Relaxed surfaces of GaLiP2Ba3SH2 (Pmm2)

Miller indices refer to the conventional cell with roughly a = 4.0 Å, b = 4.0 Å, c = 13.5 Å. A slab's termination, or an adsorbate's site, needn't be the most stable one. Unless it was free, the lattice is the bulk crystal's, which may come from another functional.

A (001) slab (6 Ba, 2 Ga, 4 H, 2 Li, 4 P and 2 S atoms), relaxed in r2SCAN with the first 8 atoms held:
20
Lattice="5.7022 0 0 0.0107 5.7021 0 0 0 29.3064" pbc="T T F"
P 1.428 1.426 12.623
P 4.285 4.277 12.623
Ba 4.279 1.426 14.403
Ba 1.434 4.277 14.403
H 0 0 16.041
H 2.856 2.851 16.041
H 2.851 0 16.064
H 0.005 2.851 16.064
Ba 1.428 1.426 8.476
P 4.279 1.426 9.774
P 1.434 4.277 9.774
Ga 2.899 2.894 11.195
Li 5.689 2.869 11.21
Li 2.88 5.684 11.21
Ga 5.67 5.659 11.195
Ba 4.285 4.277 17.489
Ba 1.428 1.426 18.053
S 4.279 1.426 19.555
S 1.434 4.277 19.555
Ba 4.285 4.277 20.823
